Relaxed structures from a DFT study of a free-standing (100) film of 6 cation layers cut from rutile (P42/mnm) TiO2; at -2% biaxial strain, bare

They can include metastable forms, forms that only their symmetry keeps from distorting, and reference structures, such as a clean host or a free molecule. Many lattices were held, and may come from another functional. Learned potentials proposed many of the starting structures, and made any amorphous part.

A bulk crystal (TiO2), relaxed in r2SCAN+rVV10 with the lattice of the film's plane held:
{"group": "Pnnm", "cell": {"a": 4.492, "b": 4.698, "c": 2.892}, "sites": [["O", "4g", 0.2085, 0.1848, 0.5], ["Ti", "2a", 0, 0, 0]]}

A film (12 O and 6 Ti atoms), relaxed in r2SCAN+rVV10:
18
Lattice="2.8916 0 0 0 4.4922 0 0 0 27.6" pbc="T T F"
O 1.447 3.85 6.997
Ti 0.001 4.392 7.975
O 1.448 1.11 8.723
O 0.001 3.268 9.429
Ti 1.448 2.185 10.242
O 0.002 1.325 11.115
O 1.448 3.578 11.765
Ti 0 4.445 12.642
O 1.448 0.972 13.481
O 0.002 3.218 14.119
Ti 1.446 2.198 14.958
O 0.002 1.331 15.835
O 1.448 3.57 16.486
Ti 0.002 4.429 17.359
O 1.447 1.02 18.171
O 0.002 3.354 18.878
Ti 1.447 2.143 19.625
O 0.002 1.601 20.603
